Relaxed surfaces of LiNbO3 (R-3c)

Miller indices refer to the conventional cell with roughly a = 5.3 Å, c = 13.9 Å. A slab's termination, or an adsorbate's site, needn't be the most stable one. Unless it was free, the lattice is the bulk crystal's, which may come from another functional.

A (01-15) slab (32 Li, 32 Nb and 96 O atoms), relaxed in r2SCAN with the first 56 atoms held:
160
Lattice="5.1667 0 0 0 17.4713 0 0 0 33.4218" pbc="T T F"
O 0.983 0.506 13.494
O 3.566 9.242 13.494
Nb 0 2.192 13.798
Nb 2.583 10.927 13.798
O 4.184 3.877 14.102
O 1.6 12.613 14.102
O 0.617 7.789 14.381
Li 2.583 7.789 14.381
Li 0 16.524 14.381
O 3.201 16.524 14.381
O 1.6 2.964 14.659
O 4.184 11.7 14.659
Nb 2.583 4.65 14.963
Nb 0 13.385 14.963
O 3.566 6.335 15.267
O 0.983 15.071 15.267
Li 2.583 1.511 15.546
O 4.549 1.511 15.546
Li 0 10.246 15.546
O 1.966 10.246 15.546
O 0.983 5.422 15.824
O 3.566 14.158 15.824
Nb 0 7.108 16.128
Nb 2.583 15.843 16.128
O 1.6 0.057 16.433
O 4.184 8.793 16.433
Li 0 3.969 16.711
O 3.201 3.969 16.711
O 0.617 12.704 16.711
Li 2.583 12.704 16.711
O 1.6 7.88 16.989
O 4.184 16.616 16.989
Nb 0 0.83 17.293
Nb 2.583 9.565 17.293
O 0.983 2.515 17.598
O 3.566 11.251 17.598
Li 2.583 6.426 17.876
O 4.549 6.426 17.876
Li 0 15.162 17.876
O 1.966 15.162 17.876
O 3.566 1.602 18.154
O 0.983 10.338 18.154
Nb 2.583 3.288 18.459
Nb 0 12.023 18.459
O 1.6 4.973 18.763
O 4.184 13.709 18.763
O 0.617 0.149 19.041
Li 2.583 0.149 19.041
Li 0 8.884 19.041
O 3.201 8.884 19.041
O 4.184 4.06 19.32
O 1.6 12.796 19.32
Nb 0 5.745 19.624
Nb 2.583 14.481 19.624
O 0.983 7.431 19.928
O 3.566 16.166 19.928
O 0.079 15.316 6.817
O 2.661 6.262 6.971
Li 0.859 13.707 7.13
O 3.22 1.982 7.385
Li 3.195 4.498 7.424
Li 5.076 2.233 7.597
O 3.787 9.031 7.924
O 0.878 0.549 8.005
Nb 2.662 7.532 8.213
Nb 5.131 16.386 8.229
O 4.708 4.044 8.409
O 1.921 12.926 8.355
O 0.929 8.077 8.704
O 3.336 16.792 8.666
Nb 2.628 1.241 8.898
Nb 5.038 9.814 9.286
O 4.156 11.446 9.293
O 1.618 2.737 9.565
O 0.684 15.414 9.636
O 3.321 6.649 9.716
O 1.558 10.52 9.83
Nb 2.484 12.384 9.934
O 4.174 1.817 9.978
Nb 5.126 3.601 10.107
Li 0.049 6.937 10.149
Li 2.557 15.738 10.181
O 3.515 13.954 10.524
O 0.921 5.284 10.622
O 4.383 9.084 10.827
O 1.936 0.338 10.881
O 0.985 13.016 11.103
O 3.541 4.306 11.178
Li 0 0.713 11.311
Li 2.466 9.55 11.332
Nb 2.555 5.92 11.498
Nb 5.148 14.685 11.47
Li 2.509 2.577 11.579
O 1.529 7.726 11.659
O 4.176 16.387 11.673
O 0.578 2.868 12.071
O 3.128 11.526 12.052
Li 5.098 11.749 12.232
O 1.605 15.432 12.237
O 4.164 6.769 12.297
Nb 2.565 17.213 12.59
Nb 0.023 8.414 12.699
Li 2.547 13.671 12.663
Li 5.149 4.959 12.76
O 3.585 1.375 12.858
O 0.943 10.128 12.869
O 4.514 13.971 13.139
O 1.911 5.394 13.214
O 4.494 11.279 20.207
O 1.931 2.702 20.283
O 3.526 6.545 20.553
O 1.002 15.298 20.564
Nb 2.606 8.259 20.723
Li 2.566 11.714 20.662
Li 5.13 3.002 20.759
Nb 5.149 16.931 20.832
O 1.581 9.904 21.125
O 4.189 1.241 21.185
Li 2.514 4.924 21.19
O 0.545 5.147 21.37
O 3.162 13.805 21.351
O 1.593 0.286 21.749
O 4.112 8.947 21.763
Li 5.093 14.096 21.843
Nb 5.138 10.753 21.924
Nb 2.565 1.988 21.952
Li 5.049 7.123 22.09
Li 2.583 15.959 22.111
O 0.958 12.367 22.243
O 3.568 3.657 22.319
O 4.519 16.335 22.541
O 1.799 7.589 22.595
O 3.504 11.389 22.8
O 0.932 2.719 22.897
Li 5.14 0.935 23.241
Li 2.632 9.736 23.272
Nb 2.543 13.072 23.315
O 1.591 14.856 23.444
Nb 5.067 4.289 23.488
O 4.141 6.153 23.592
O 0.738 10.023 23.705
O 3.267 1.259 23.786
O 4.201 13.935 23.857
O 1.572 5.227 24.129
Nb 2.455 6.859 24.136
Nb 0.045 15.432 24.524
O 3.512 8.596 24.718
O 0.753 17.353 24.756
O 2.125 12.629 25.013
O 4.504 3.747 25.067
Nb 2.547 0.287 25.193
Nb 0.079 9.14 25.209
O 3.461 16.124 25.417
O 1.204 7.641 25.498
Li 2.492 14.44 25.825
Li 0.611 12.175 25.998
O 0.637 14.691 26.037
Li 3.443 2.966 26.291
O 0.077 10.411 26.45
O 2.662 1.357 26.605

A (01-18) slab (22 Li, 22 Nb and 66 O atoms), relaxed in r2SCAN with the first 34 atoms held:
110
Lattice="5.1667 0 0 0 12.7699 0 0 0 31.9337" pbc="T T F"
O 1.6 6.237 13.385
O 3.566 12.622 13.385
O 4.184 5.238 13.766
O 0.983 11.622 13.766
Nb 0 0.454 14.373
Li 0 3.647 14.373
O 1.966 3.647 14.373
Nb 0 6.839 14.373
Li 0 10.032 14.373
O 3.201 10.032 14.373
O 4.184 2.056 14.979
O 0.983 8.441 14.979
O 1.6 1.057 15.36
O 3.566 7.442 15.36
Nb 2.583 2.658 15.967
O 0.617 5.851 15.967
Li 2.583 5.851 15.967
Nb 2.583 9.043 15.967
Li 2.583 12.236 15.967
O 4.549 12.236 15.967
O 3.566 4.26 16.573
O 1.6 10.645 16.573
O 0.983 3.261 16.954
O 4.184 9.646 16.954
Li 0 1.67 17.561
O 3.201 1.67 17.561
Nb 0 4.862 17.561
Li 0 8.055 17.561
O 1.966 8.055 17.561
Nb 0 11.247 17.561
O 0.983 0.079 18.168
O 4.184 6.464 18.168
O 1.6 5.465 18.548
O 3.566 11.85 18.548
O 0.129 3.482 6.907
O 5.038 9.867 6.907
Li 5.138 1.597 7.331
Li 0.028 7.982 7.331
O 3.417 1.161 7.935
O 1.75 7.546 7.935
O 4.184 6.153 8.202
O 0.983 12.538 8.202
Nb 0.027 4.529 8.319
Nb 5.14 10.914 8.319
O 1.766 4.913 8.908
O 3.401 11.298 8.908
Nb 2.589 0.403 9.277
Nb 2.577 6.788 9.277
O 4.434 3.422 9.62
O 0.733 9.807 9.62
O 1.576 1.88 10.032
O 3.59 8.265 10.032
Li 2.546 3.616 10.096
Li 2.621 10.001 10.096
O 4.196 0.753 10.555
O 0.97 7.138 10.555
O 3.253 5.546 11.131
O 1.914 11.931 11.131
Nb 5.121 2.293 11.179
Nb 0.045 8.678 11.179
Li 5.165 5.701 11.574
Li 0.002 12.086 11.574
O 1.027 3.997 11.724
O 4.14 10.382 11.724
O 3.587 2.985 12.158
O 1.58 9.37 12.158
O 0.674 1.391 12.737
Nb 2.59 4.695 12.667
O 4.493 7.776 12.737
Nb 2.577 11.08 12.667
Li 2.588 1.625 13.159
Li 2.579 8.01 13.159
Li 2.579 3.691 18.775
Li 2.588 10.076 18.775
O 4.493 3.925 19.196
O 0.674 10.31 19.196
Nb 2.577 0.621 19.267
Nb 2.59 7.006 19.267
O 1.58 2.331 19.776
O 3.587 8.716 19.776
O 4.14 1.319 20.21
O 1.027 7.704 20.21
Li 5.165 6 20.36
Li 0.002 12.385 20.36
Nb 0.045 3.023 20.755
O 3.253 6.155 20.803
Nb 5.121 9.408 20.755
O 1.914 12.54 20.803
O 0.97 4.563 21.379
O 4.196 10.948 21.379
Li 2.621 1.701 21.838
Li 2.546 8.086 21.838
O 3.59 3.436 21.901
O 1.576 9.821 21.901
O 0.733 1.894 22.313
O 4.434 8.279 22.313
Nb 2.577 4.913 22.656
Nb 2.589 11.298 22.656
O 3.401 0.403 23.026
O 1.766 6.788 23.026
Nb 5.14 0.787 23.615
Nb 0.027 7.172 23.615
O 4.184 5.548 23.732
O 0.983 11.933 23.732
O 1.75 4.156 23.999
O 3.417 10.54 23.999
Li 0.028 3.719 24.603
Li 5.138 10.104 24.603
O 5.038 1.834 25.027
O 0.129 8.219 25.027

A (02-21) slab (32 Li, 32 Nb and 96 O atoms), relaxed in r2SCAN with the first 56 atoms held:
160
Lattice="9.5751 0 0 2.788 9.9503 0 0 0 32.4424" pbc="T T F"
O 5.469 2.171 13.437
O 6.863 7.146 13.437
O 2.712 0.902 13.486
Nb 4.788 4.024 13.461
O 4.106 5.877 13.486
Nb 6.182 8.999 13.461
O 7.166 0.034 14.013
Li 8.03 3.116 14.013
O 8.56 5.009 14.013
Li 9.424 8.091 14.013
O 3.242 3.436 14.541
O 4.636 8.412 14.541
O 9.727 0.978 14.59
Nb 1.697 2.207 14.565
O 11.121 5.954 14.59
Nb 3.091 7.183 14.565
Li 4.939 1.299 15.117
O 5.803 4.381 15.117
Li 6.333 6.274 15.117
O 7.197 9.356 15.117
O 10.257 3.513 15.645
O 11.651 8.488 15.645
Nb 8.181 0.391 15.669
O 7.499 2.244 15.694
Nb 9.575 5.366 15.669
O 8.893 7.219 15.694
O 2.379 1.375 16.221
Li 3.242 4.457 16.221
O 3.773 6.35 16.221
Li 4.636 9.432 16.221
O 8.03 4.778 16.749
O 9.424 9.753 16.749
O 4.939 2.32 16.798
Nb 6.484 3.549 16.773
O 6.333 7.295 16.798
Nb 7.878 8.524 16.773
O 9.196 0.747 17.325
Li 9.727 2.64 17.325
O 10.59 5.722 17.325
Li 11.121 7.616 17.325
Nb 3.394 1.732 17.877
O 2.712 3.585 17.901
O 5.469 4.854 17.853
Nb 4.788 6.707 17.877
O 4.106 8.56 17.901
O 6.863 9.829 17.853
Li 6.636 0.824 18.429
O 7.166 2.717 18.429
Li 8.03 5.799 18.429
O 8.56 7.692 18.429
O 1.848 1.144 18.957
O 9.727 3.661 19.005
Nb 1.697 4.89 18.981
O 3.242 6.119 18.957
O 11.121 8.636 19.005
Nb 3.091 9.865 18.981
O 10.334 8.178 7.108
O 8.954 3.311 7.213
O 3.604 0.856 7.313
Li 5.062 9.527 7.354
O 6.27 1.831 7.686
O 7.5 6.825 7.742
Nb 8.993 7.904 8.219
Li 0.803 2.363 8.286
Nb 7.593 3.01 8.29
Li 2.177 7.338 8.33
O 1.009 0.446 8.533
O 2.447 5.476 8.488
Nb 4.621 1.317 8.666
O 5.316 8.122 8.826
O 6.74 4.559 8.952
O 8.316 9.462 8.986
O 4.099 3.144 9.058
Nb 6.204 6.473 9.231
O 9.951 7.087 9.602
O 8.531 2.154 9.66
Li 8.577 0.251 9.832
Nb 3.026 4.528 9.868
Li 10.014 5.224 9.865
O 1.38 3.402 10.009
Nb 4.436 9.584 10.042
O 3.348 0.592 10.102
O 4.692 5.709 10.122
O 2.796 8.334 10.068
O 7.243 6.93 10.649
O 5.797 1.75 10.72
Li 5.643 3.744 10.678
Li 7.316 8.989 10.672
O 0.665 0.852 11.232
O 8.847 4.572 11.204
O 2.103 5.815 11.214
O 10.263 9.491 11.231
Nb 10.99 7.652 11.32
Nb 9.589 2.74 11.353
Li 3.725 1.69 11.778
O 3.816 3.704 11.819
Li 4.329 6.813 11.762
O 5.142 8.634 11.807
Nb 6.491 0.914 12.241
O 6.353 4.663 12.338
O 8.076 2.149 12.374
Nb 7.894 5.824 12.415
O 9.429 7.084 12.357
O 7.702 9.649 12.391
O 1.06 3.13 12.893
Li 2.075 4.826 12.906
O 2.488 8.039 12.867
Li 3.342 9.831 12.954
Li 4.459 4.162 19.501
Li 5.895 9.109 19.506
O 4.386 2.184 19.552
O 5.792 7.134 19.562
Nb 8.134 3.042 20.049
O 10.313 6.243 20.042
O 6.104 0.014 20.058
O 8.886 1.272 20.111
O 7.499 4.96 20.093
Nb 9.606 8.125 20.184
O 2.405 4.029 20.626
O 3.752 9.085 20.632
Li 2.056 2.079 20.66
Li 2.777 7.315 20.669
Nb 5.037 1.268 21.111
Nb 6.508 6.269 21.093
O 3.535 0.067 21.2
O 6.701 2.493 21.225
O 4.94 5.003 21.222
O 8.045 7.433 21.231
O 10.62 8.439 21.728
Li 9.011 0.112 21.773
O 9.3 3.68 21.785
Li 10.234 5.522 21.773
O 1.268 1.296 22.32
O 2.5 6.186 22.347
O 4.257 2.568 22.363
Nb 3.462 4.501 22.399
O 5.68 7.556 22.447
Li 6.001 3.657 22.559
Nb 4.869 9.357 22.57
Li 7.508 8.572 22.676
O 5.715 0.249 22.782
O 7.049 5.213 22.83
Nb 9.945 2.737 23.199
O 3.233 8.75 23.394
O 8.493 1.374 23.462
O 9.654 6.421 23.492
O 1.979 3.675 23.625
Nb 11.38 7.485 23.788
O 4.42 4.843 23.917
O 5.888 9.894 23.921
Nb 6.955 0.537 24.147
Li 4.254 1.451 24.084
Nb 8.276 5.389 24.226
Li 5.604 6.325 24.186
O 9.009 3.693 24.687
O 10.263 8.798 24.774
Li 2.9 4.761 25.093
O 2.431 6.55 25.132
O 5.952 1.558 25.18
O 7.257 6.258 25.368

A (02-21) slab (32 Li, 32 Nb and 96 O atoms), relaxed in r2SCAN with the first 54 atoms held:
160
Lattice="5.1667 0 0 0 18.4401 0 0 0 32.4912" pbc="T T F"
Li 0 0.157 13.486
O 1.966 0.157 13.486
Li 2.583 9.377 13.486
O 4.549 9.377 13.486
Nb 0 3.524 14.038
O 1.6 4.681 14.013
Nb 2.583 12.744 14.038
O 4.184 13.901 14.013
O 3.566 2.368 14.062
O 0.983 11.588 14.062
Li 0 6.891 14.59
O 3.201 6.891 14.59
O 0.617 16.111 14.59
Li 2.583 16.111 14.59
Nb 2.583 1.038 15.142
O 0.983 2.195 15.117
Nb 0 10.258 15.142
O 3.566 11.415 15.117
O 1.6 9.102 15.166
O 4.184 18.322 15.166
Li 2.583 4.405 15.694
O 4.549 4.405 15.694
Li 0 13.625 15.694
O 1.966 13.625 15.694
Nb 2.583 7.772 16.246
O 4.184 8.929 16.221
Nb 0 16.992 16.246
O 1.6 18.149 16.221
O 0.983 6.616 16.27
O 3.566 15.836 16.27
Li 0 1.919 16.798
O 3.201 1.919 16.798
O 0.617 11.139 16.798
Li 2.583 11.139 16.798
Nb 0 5.286 17.349
O 3.566 6.443 17.325
Nb 2.583 14.506 17.349
O 0.983 15.663 17.325
O 1.6 4.13 17.374
O 4.184 13.35 17.374
Li 0 8.653 17.901
O 1.966 8.653 17.901
Li 2.583 17.873 17.901
O 4.549 17.873 17.901
O 4.184 3.957 18.429
O 1.6 13.177 18.429
O 0.983 1.644 18.478
Nb 2.583 2.8 18.453
O 3.566 10.864 18.478
Nb 0 12.02 18.453
O 0.617 6.167 19.005
Li 2.583 6.167 19.005
Li 0 15.388 19.005
O 3.201 15.388 19.005
O 2.976 10.071 6.547
O 0.827 7.854 7.223
Nb 2.331 8.912 7.699
Li 2.586 11.727 7.686
O 2.16 17.095 7.812
O 3.343 3.223 7.867
O 0.878 12.532 7.928
Li 4.979 2.334 7.967
O 4.287 14.771 8.22
O 3.598 7.735 8.424
O 1.57 5.483 8.464
Nb 0.156 6.702 8.704
Nb 2.849 15.831 8.838
Li 2.732 0.234 8.926
O 4.527 0.873 9.132
O 1.861 10.121 9.052
Nb 0.078 13.386 9.248
Nb 2.654 4.006 9.288
Li 0.069 10.708 9.346
O 3.741 12.148 9.444
O 0.998 3.001 9.513
O 4.149 5.42 9.518
O 1.591 14.699 9.627
Li 2.722 6.804 10.139
O 0.829 7.613 10.127
O 3.473 16.894 10.223
Li 0.102 17.468 10.363
O 1.611 0.451 10.637
Nb 5.134 1.72 10.647
O 1.127 12.187 10.619
O 3.62 2.998 10.705
O 4.253 9.804 10.669
Nb 2.632 10.946 10.802
Li 5.158 4.598 11.192
Li 2.53 13.852 11.222
O 1.971 5.174 11.267
O 4.512 14.293 11.26
O 4.254 0.404 11.838
O 3.623 7.346 11.785
O 1.656 9.684 11.811
O 1.026 16.555 11.817
Nb 5.124 8.5 11.889
Nb 2.583 17.758 11.902
O 3.291 11.914 12.317
Li 0.084 12.379 12.345
O 0.651 2.721 12.351
Li 2.591 3.046 12.389
Nb 5.115 15.214 12.804
O 4.176 4.844 12.933
Nb 2.554 5.96 12.877
O 1.014 7.246 12.914
O 1.559 13.983 12.909
O 3.56 16.395 12.935
Nb 0.03 0.364 19.614
O 3.575 1.48 19.558
O 4.19 8.37 19.557
O 1.025 10.782 19.582
O 1.57 17.519 19.577
Nb 2.635 9.55 19.687
Li 5.159 3.279 20.102
O 1.933 3.603 20.14
Li 2.5 12.386 20.146
O 4.459 12.851 20.174
Nb 0 7.007 20.589
Nb 2.626 16.265 20.602
O 3.496 5.921 20.653
O 1.558 8.209 20.675
O 0.928 15.081 20.681
O 4.127 17.418 20.706
O 0.613 1.151 21.224
O 3.238 10.472 21.231
Li 2.592 1.726 21.3
Li 0.054 10.912 21.269
Nb 5.118 13.819 21.689
O 4.13 3.327 21.786
Nb 2.616 4.605 21.845
O 3.497 14.961 21.822
O 0.972 5.873 21.854
O 1.457 12.578 21.872
Li 2.481 7.297 22.128
O 4.277 7.871 22.268
O 1.755 17.152 22.364
Li 5.028 17.96 22.352
O 0.992 10.065 22.864
O 3.601 0.905 22.973
O 1.586 3.323 22.979
O 4.009 12.617 23.047
Li 2.514 14.057 23.145
Nb 5.096 2.319 23.203
Nb 2.506 11.378 23.243
O 3.223 5.452 23.359
O 0.722 14.644 23.439
Li 5.018 6.091 23.565
Nb 4.901 8.934 23.653
Nb 2.428 18.063 23.787
O 1.013 0.842 24.027
O 4.153 17.029 24.068
O 3.463 9.994 24.272
Li 2.771 3.991 24.525
O 4.407 3.102 24.624
O 1.705 12.233 24.564
O 0.423 7.67 24.68
Li 5.164 13.037 24.806
Nb 0.252 15.853 24.792
O 1.756 16.911 25.268
O 4.774 14.693 25.944

A (11-26) slab (18 Li, 18 Nb and 54 O atoms), relaxed in r2SCAN with the first 34 atoms held:
90
Lattice="7.5027 0 0 -3.5581 8.2113 0 0 0 30.1447" pbc="T T F"
O -2.65 6.979 12.104
Li 2.455 2.689 12.512
Li 6.207 2.689 12.512
O 0.251 6.611 12.92
O 2.455 0.834 13.161
O 1.101 3.958 13.161
Nb 0.58 0.251 13.365
Nb 4.331 0.251 13.365
O 4.002 4.755 13.569
O 2.649 7.88 13.569
O 4.853 2.103 13.811
Li -1.103 6.024 14.219
Li 2.649 6.024 14.219
O 0.251 1.734 14.627
O -1.103 4.169 14.868
O -2.457 7.293 14.868
Nb 0.773 3.586 15.072
Nb 4.524 3.586 15.072
O 2.649 3.003 15.276
O 0.444 8.09 15.276
O 1.295 5.438 15.518
Li 2.649 1.148 15.926
Li 6.4 1.148 15.926
O 4.196 5.069 16.334
O 5.046 2.417 16.576
O 2.842 7.503 16.576
Nb -2.785 6.921 16.78
Nb 0.966 6.921 16.78
O 0.444 3.213 16.984
O -0.91 6.338 16.984
O 1.295 0.561 17.225
Li -0.91 4.482 17.633
Li 2.842 4.482 17.633
O 4.196 0.193 18.041
O -2.879 7.081 7.213
Li 1.788 0.456 7.314
O -0.789 4.951 7.597
O -0.102 7.91 7.771
Li 1.939 3.587 7.987
O 2.044 5.68 8.04
O 0.816 1.99 8.07
Nb 0.19 6.232 8.338
O 3.643 2.917 8.445
Li 5.472 3.775 8.393
Nb 3.692 6.55 8.59
O 3.491 8.087 9.583
O 5.902 2.284 9.673
O 4.692 5.378 9.69
Nb 0.275 1.867 9.786
Nb 3.911 1.974 9.968
O 2.216 1.116 10.179
O -0.068 6.305 10.23
O 0.833 3.652 10.355
Li -0.934 7.753 11.203
O 3.718 3.303 11.27
Li 2.694 7.854 11.304
O 4.575 0.569 11.443
O 2.471 5.8 11.389
Nb 0.738 5.143 11.63
Nb 4.493 5.135 11.689
O 0.007 1.337 11.861
O -1.297 4.51 11.931
O 2.843 2.662 18.214
O 1.539 5.835 18.284
Nb 0.807 2.029 18.515
Nb 4.555 2.037 18.456
O 4.473 6.603 18.701
O 6.577 1.372 18.756
Li 2.796 7.529 18.841
O 5.33 3.869 18.875
Li -1.078 7.63 18.941
O 0.713 3.52 19.79
O 1.614 0.866 19.915
O -0.67 6.056 19.966
Nb 5.137 5.198 20.177
Nb 1.271 5.305 20.359
O 4.356 1.794 20.455
O 3.146 4.888 20.472
O 2 7.297 20.561
Nb 5.357 0.622 21.555
O 5.405 4.255 21.699
Nb 1.355 0.94 21.807
Li 3.576 3.396 21.751
O -0.498 1.492 22.105
O 0.729 5.182 22.075
Li -0.393 3.585 22.158
O -1.91 7.473 22.373
O 2.335 2.22 22.548
Li -0.242 6.716 22.83
O 4.425 0.091 22.932

A (01-15) slab (20 Li, 20 Nb and 60 O atoms), relaxed in r2SCAN+rVV10 with the first 36 atoms held:
100
Lattice="9.1168 0 0 -2.9338 9.9187 0 0 0 26.4364" pbc="T T F"
O 3.677 2.768 11.174
O 2.211 7.727 11.174
Nb 5.032 4.185 11.47
Nb 3.565 9.144 11.47
O 7.852 0.642 11.766
O 6.386 5.602 11.766
O 2.933 0.204 12.053
Li 2.019 3.294 12.053
O 1.466 5.163 12.053
Li 0.552 8.253 12.053
O 6.216 2.855 12.34
O 4.749 7.814 12.34
Nb 8.123 2.403 12.635
Nb 6.656 7.362 12.635
O 0.913 1.95 12.931
O -0.554 6.91 12.931
Li 5.11 1.512 13.218
O 4.196 4.602 13.218
Li 3.643 6.471 13.218
O 2.729 9.561 13.218
O -0.723 4.163 13.505
O -2.19 9.122 13.505
Nb 2.098 0.62 13.801
Nb 0.631 5.58 13.801
O 3.452 2.037 14.097
O 1.985 6.997 14.097
O 7.649 1.599 14.384
Li 6.735 4.689 14.384
O 6.182 6.558 14.384
Li 5.268 9.648 14.384
O 1.815 4.25 14.671
O 0.348 9.209 14.671
Nb 3.722 3.798 14.967
Nb 2.255 8.757 14.967
O 5.629 3.345 15.262
O 4.162 8.305 15.262
O 5.253 4.166 7.06
O 3.815 9.243 7.089
O 1.401 2.295 7.398
Li 3.605 3.152 7.383
Li 2.115 0.561 7.842
O -0.858 3.978 7.935
O -2.198 8.982 7.918
Li 2.231 8.596 8.117
Nb 6.516 4.562 8.236
Nb 5.114 9.579 8.233
O 3.842 1.657 8.484
O 6.505 6.427 8.631
O 2.548 6.806 8.63
O 8.022 1.44 8.753
Nb 0.505 2.803 8.852
O 0.208 9.047 9.101
Li 4.502 6.744 9.198
Nb -1.185 7.809 9.294
O 1.608 4.219 9.434
O 4.502 8.621 9.722
O 5.94 3.653 9.771
O 1.532 1.354 9.909
O -0.062 6.416 9.907
Nb 2.003 6.005 10.148
Nb 3.496 1.138 10.158
Li 6.834 1.968 10.199
O 5.377 0.526 10.533
O 3.886 5.477 10.549
O -0.565 3.106 10.889
O -1.946 8.344 10.87
Li 0.7 0.372 11.316
Li -0.704 5.025 11.271
Li 0.332 2.971 15.118
Li -1.095 7.583 15.184
O 1.133 1.182 15.541
O -0.113 5.92 15.572
O 5.481 0.518 15.916
O 3.911 5.509 15.917
Nb 6.737 2.086 16.223
Li 1.917 5.908 16.265
Nb 5.183 6.969 16.35
O -0.911 3.325 16.544
O -2.342 8.478 16.478
O 3.25 2.836 16.692
O 1.752 7.812 16.674
O 6.579 5.715 16.977
Nb 0.784 0.302 17.112
Li 4.276 1.265 17.257
O 8.07 0.636 17.376
Nb -0.854 5.142 17.604
O 1.248 4.817 17.752
O -0.229 9.853 17.765
O 5.933 2.263 17.853
O 4.579 7.515 17.907
Nb 2.26 3.319 18.215
Nb 0.76 8.291 18.18
Li 3.754 9.115 18.359
O 1.044 1.873 18.498
O -0.36 6.827 18.549
Li 8.225 2.363 18.568
Li 5.516 3.714 19.003
O 7.709 4.172 19.001
O 2.038 8.81 19.283
O 3.547 3.61 19.396

A (01-18) slab (14 Li, 14 Nb and 42 O atoms), relaxed in r2SCAN+rVV10 with the first 26 atoms held:
70
Lattice="5.1718 0 0 0 12.7812 0 0 0 25.5497" pbc="T T F"
Nb 0 2.43 11.18
Li 0 5.625 11.18
O 3.223 5.625 11.18
Nb 0 8.821 11.18
Li 0 12.016 11.18
O 1.949 12.016 11.18
O 0.975 4.048 11.781
O 4.197 10.439 11.781
O 3.56 3.018 12.174
O 1.611 9.408 12.174
O 0.637 1.44 12.775
Li 2.586 1.44 12.775
Nb 2.586 4.635 12.775
Li 2.586 7.831 12.775
O 4.535 7.831 12.775
Nb 2.586 11.026 12.775
O 1.611 6.253 13.376
O 3.56 12.644 13.376
O 4.197 5.223 13.768
O 0.975 11.613 13.768
Nb 0 0.45 14.369
Li 0 3.645 14.369
O 1.949 3.645 14.369
Nb 0 6.841 14.369
Li 0 10.036 14.369
O 3.223 10.036 14.369
O 0.116 3.505 6.894
O 5.055 9.895 6.894
Li 5.14 1.619 7.373
Li 0.031 8.01 7.373
O 3.423 1.175 7.988
O 1.748 7.566 7.988
O 4.186 6.202 8.249
O 0.986 12.593 8.249
Nb 0.023 4.584 8.285
Nb 5.148 10.975 8.285
O 1.735 4.959 8.946
O 3.436 11.349 8.946
Nb 2.615 0.441 9.367
Nb 2.557 6.832 9.367
O 4.443 3.528 9.639
O 0.729 9.919 9.639
O 1.591 1.956 10.082
Li 2.581 3.721 10.139
O 3.581 8.347 10.082
Li 2.591 10.112 10.139
O 4.197 0.852 10.573
O 0.974 7.242 10.573
O 4.197 2.029 14.977
O 0.974 8.419 14.977
Li 2.591 5.549 15.411
Li 2.581 11.94 15.411
O 1.591 0.924 15.468
O 3.581 7.314 15.468
O 0.729 5.743 15.911
O 4.443 12.133 15.911
Nb 2.615 2.439 16.182
Nb 2.557 8.83 16.182
O 3.436 4.312 16.604
O 1.735 10.703 16.604
O 0.986 3.069 17.301
Nb 5.148 4.686 17.265
O 4.186 9.459 17.301
Nb 0.023 11.077 17.265
O 3.423 1.705 17.561
O 1.748 8.095 17.561
Li 5.14 1.261 18.176
Li 0.031 7.651 18.176
O 5.055 5.766 18.656
O 0.116 12.156 18.656

A (11-26) slab (12 Li, 12 Nb and 36 O atoms), relaxed in r2SCAN+rVV10 with the first 22 atoms held:
60
Lattice="7.508 0 0 -3.5625 8.2189 0 0 0 25.029" pbc="T T F"
Li -1.303 7.571 10.806
Li 2.451 7.571 10.806
O 3.794 3.272 11.227
O 4.671 0.61 11.45
O 2.451 5.731 11.45
Nb 0.574 5.131 11.66
Nb 4.328 5.131 11.66
O 0.04 1.432 11.871
O -1.303 4.53 11.871
O -2.645 6.989 12.094
Li 2.451 2.69 12.514
Li 6.205 2.69 12.514
O 0.232 6.609 12.935
O 2.451 0.85 13.158
O 1.109 3.948 13.158
Nb 0.574 0.249 13.369
Nb 4.328 0.249 13.369
O 3.986 4.769 13.579
O 2.643 7.867 13.579
O 4.863 2.108 13.802
Li -1.111 6.027 14.223
Li 2.643 6.027 14.223
O -2.701 7.17 7.096
Li 1.907 0.573 7.316
O -0.741 5.073 7.622
O 0.022 8.057 7.86
O 2.149 5.75 7.952
O 0.864 2.029 8.073
Li 1.951 3.644 8.115
Nb 0.315 6.327 8.302
Nb 3.846 6.578 8.434
O 3.679 2.96 8.46
Li 5.552 3.829 8.454
O 3.598 8.069 9.474
O 5.934 2.235 9.611
O 4.745 5.449 9.659
Nb 0.309 1.921 9.791
Nb 3.947 1.925 9.921
O 2.232 1.114 10.161
O 0.069 6.409 10.181
O 0.847 3.712 10.262
O 0.302 1.668 14.767
O -2.483 7.189 14.848
O -1.083 4.266 14.868
Nb 4.71 3.455 15.108
Nb 0.84 3.459 15.238
O 2.723 3.145 15.418
O 0.349 8.149 15.37
O 1.497 5.529 15.555
Li 3.105 1.55 16.575
O 4.978 2.42 16.569
Nb 1.248 7.02 16.595
Nb -2.728 7.272 16.727
Li 6.706 1.736 16.914
O 0.285 3.35 16.956
O 2.946 7.849 17.077
O 5.073 5.541 17.169
O 1.89 0.307 17.407
Li -0.758 4.807 17.713
O 0.288 6.428 17.932
